Relaxed structures from a DFT study of gaseous GeH(CF3); name: hydrido(trifluoromethyl)germanium

They can include metastable forms and fragments. An ion may have rearranged or come apart. Learned potentials proposed many of the starting structures.

The neutral form of GeH(CF3) (1 C, 3 F, 1 Ge and 1 H atoms, singlet), relaxed in ωB97X-D3(BJ):
6
pbc="F F F"
Ge -0.635 -0.88 1.245
H -1.949 -0.196 0.693
F 1.778 -0.154 -0.143
C 0.449 0.09 -0.208
F 0.051 -0.295 -1.447
F 0.306 1.436 -0.14

The cation of GeH(CF3) (1 C, 3 F, 1 Ge and 1 H atoms, charge +1, doublet), relaxed in ωB97X-D3(BJ):
6
pbc="F F F"
Ge -0.699 -0.746 1.116
H -2.191 -0.351 0.926
F 1.825 -0.185 -0.124
C 0.57 0.134 -0.296
F 0.117 -0.289 -1.465
F 0.378 1.436 -0.157

The anion of GeH(CF3) (1 C, 3 F, 1 Ge and 1 H atoms, charge -1, doublet), relaxed in ωB97X-D3(BJ):
6
pbc="F F F"
Ge -0.368 1.534 0.632
H -0.528 0.662 1.971
F 1.25 -0.861 0.01
C 0.121 -0.198 -0.419
F -0.846 -1.18 -0.439
F 0.371 0.042 -1.755
